Relaxed surfaces of PtGa2 (Fm-3m)

Miller indices refer to the conventional cell with roughly a = 5.9 Å. A slab's termination, or an adsorbate's site, needn't be the most stable one. Unless it was free, the lattice is the bulk crystal's, which may come from another functional.

A (111) slab (6 Ga and 3 Pt atoms), relaxed in RPBE:
9
Lattice="4.2834 0 0 -2.1417 3.7096 0 0 0 22.9635" pbc="T T F"
Ga 2.142 1.237 7.303
Pt 0 0 8.01
Ga 0 2.473 8.859
Ga 0 0 10.614
Pt 0 2.473 11.482
Ga 2.142 1.237 12.35
Ga 0 2.473 14.105
Pt 2.142 1.237 14.954
Ga 0 0 15.66

A (111) slab with H added as an adsorbate (18 Ga, 1 H and 9 Pt atoms), relaxed in RPBE with the first 18 atoms held:
28
Lattice="0 7.4191 0 -6.4252 3.7096 0 0 0 22.9635" pbc="T T F"
Ga -2.142 1.237 6.053
Ga -4.283 4.946 6.053
Ga 0 4.946 6.053
Pt 0 0 6.76
Pt -2.142 3.71 6.76
Pt -4.283 7.419 6.76
Ga -4.283 2.473 7.609
Ga 0 2.473 7.609
Ga -2.142 6.183 7.609
Ga 0 0 9.364
Ga -2.142 3.71 9.364
Ga -4.283 7.419 9.364
Pt -4.283 2.473 10.232
Pt 0 2.473 10.232
Pt -2.142 6.183 10.232
Ga -2.142 1.237 11.1
Ga -4.283 4.946 11.1
Ga 0 4.946 11.1
Ga -4.284 2.525 12.858
Ga -6.38 6.156 12.858
Ga -2.183 6.159 12.858
Pt -2.142 1.237 13.69
Pt 0.001 4.946 13.69
Pt -4.282 4.947 13.903
Ga -2.094 3.683 14.406
Ga -0.045 7.393 14.403
Ga -4.282 7.473 14.406
H -4.266 4.956 15.532

A (111) slab with H added as an adsorbate (18 Ga, 1 H and 9 Pt atoms), relaxed in RPBE with the first 18 atoms held:
28
Lattice="0 7.4191 0 -6.4252 3.7096 0 0 0 22.9635" pbc="T T F"
Ga -2.142 1.237 6.053
Ga -4.283 4.946 6.053
Ga 0 4.946 6.053
Pt 0 0 6.76
Pt -2.142 3.71 6.76
Pt -4.283 7.419 6.76
Ga -4.283 2.473 7.609
Ga 0 2.473 7.609
Ga -2.142 6.183 7.609
Ga 0 0 9.364
Ga -2.142 3.71 9.364
Ga -4.283 7.419 9.364
Pt -4.283 2.473 10.232
Pt 0 2.473 10.232
Pt -2.142 6.183 10.232
Ga -2.142 1.237 11.1
Ga -4.283 4.946 11.1
Ga 0 4.946 11.1
Ga 0 2.424 12.897
Ga -4.326 2.497 12.897
Ga -2.1 6.207 12.897
Pt -2.146 1.239 13.658
Pt -4.279 4.949 13.658
Pt 0 4.941 13.658
Ga -2.142 3.71 14.333
Ga -4.283 7.419 14.333
Ga 0 0 14.635
H 0 0 16.22

A (111) slab with CO added as an adsorbate (1 C, 18 Ga, 1 O and 9 Pt atoms), relaxed in RPBE with the first 18 atoms held:
29
Lattice="0 7.4191 0 -6.4252 3.7096 0 0 0 22.9635" pbc="T T F"
Ga -2.142 1.237 6.053
Ga -4.283 4.946 6.053
Ga 0 4.946 6.053
Pt 0 0 6.76
Pt -2.142 3.71 6.76
Pt -4.283 7.419 6.76
Ga -4.283 2.473 7.609
Ga 0 2.473 7.609
Ga -2.142 6.183 7.609
Ga 0 0 9.364
Ga -2.142 3.71 9.364
Ga -4.283 7.419 9.364
Pt -4.283 2.473 10.232
Pt 0 2.473 10.232
Pt -2.142 6.183 10.232
Ga -2.142 1.237 11.1
Ga -4.283 4.946 11.1
Ga 0 4.946 11.1
Ga -4.284 2.582 12.862
Ga -6.331 6.128 12.862
Ga -2.236 6.128 12.862
Pt -2.142 1.236 13.669
Pt 0 4.946 13.669
Pt -4.284 4.946 14.196
Ga -2.026 3.642 14.355
Ga -0.116 7.352 14.355
Ga -4.284 7.553 14.355
C -4.283 4.947 16.109
O -4.282 4.948 17.271

A (111) slab with CO added as an adsorbate (1 C, 18 Ga, 1 O and 9 Pt atoms), relaxed in RPBE with the first 18 atoms held:
29
Lattice="0 7.4191 0 -6.4252 3.7096 0 0 0 22.9635" pbc="T T F"
Ga -2.142 1.237 6.053
Ga -4.283 4.946 6.053
Ga 0 4.946 6.053
Pt 0 0 6.76
Pt -2.142 3.71 6.76
Pt -4.283 7.419 6.76
Ga -4.283 2.473 7.609
Ga 0 2.473 7.609
Ga -2.142 6.183 7.609
Ga 0 0 9.364
Ga -2.142 3.71 9.364
Ga -4.283 7.419 9.364
Pt -4.283 2.473 10.232
Pt 0 2.473 10.232
Pt -2.142 6.183 10.232
Ga -2.142 1.237 11.1
Ga -4.283 4.946 11.1
Ga 0 4.946 11.1
Ga -4.284 2.473 12.876
Ga 0 2.473 12.875
Ga -2.142 6.182 12.876
Pt -2.142 1.236 13.7
Pt -4.284 4.946 13.701
Pt 0 4.945 13.701
Ga -2.143 3.709 14.39
Ga -4.283 7.419 14.393
Ga -0.001 7.418 14.39
C -5.596 6.719 18.415
O -0.128 2.461 18.703

A (111) slab (18 Ga and 9 Pt atoms), relaxed in RPBE with the first 18 atoms held:
27
Lattice="0 7.4191 0 -6.4252 3.7096 0 0 0 22.9635" pbc="T T F"
Ga -2.142 1.237 6.053
Ga -4.283 4.946 6.053
Ga 0 4.946 6.053
Pt 0 0 6.76
Pt -2.142 3.71 6.76
Pt -4.283 7.419 6.76
Ga -4.283 2.473 7.609
Ga 0 2.473 7.609
Ga -2.142 6.183 7.609
Ga 0 0 9.364
Ga -2.142 3.71 9.364
Ga -4.283 7.419 9.364
Pt -4.283 2.473 10.232
Pt 0 2.473 10.232
Pt -2.142 6.183 10.232
Ga -2.142 1.237 11.1
Ga -4.283 4.946 11.1
Ga 0 4.946 11.1
Ga -4.284 2.473 12.875
Ga 0 2.473 12.875
Ga -2.142 6.182 12.875
Pt -2.142 1.236 13.7
Pt -4.284 4.946 13.701
Pt 0 4.946 13.7
Ga 0 0 14.39
Ga -2.142 3.709 14.39
Ga -4.284 7.419 14.39
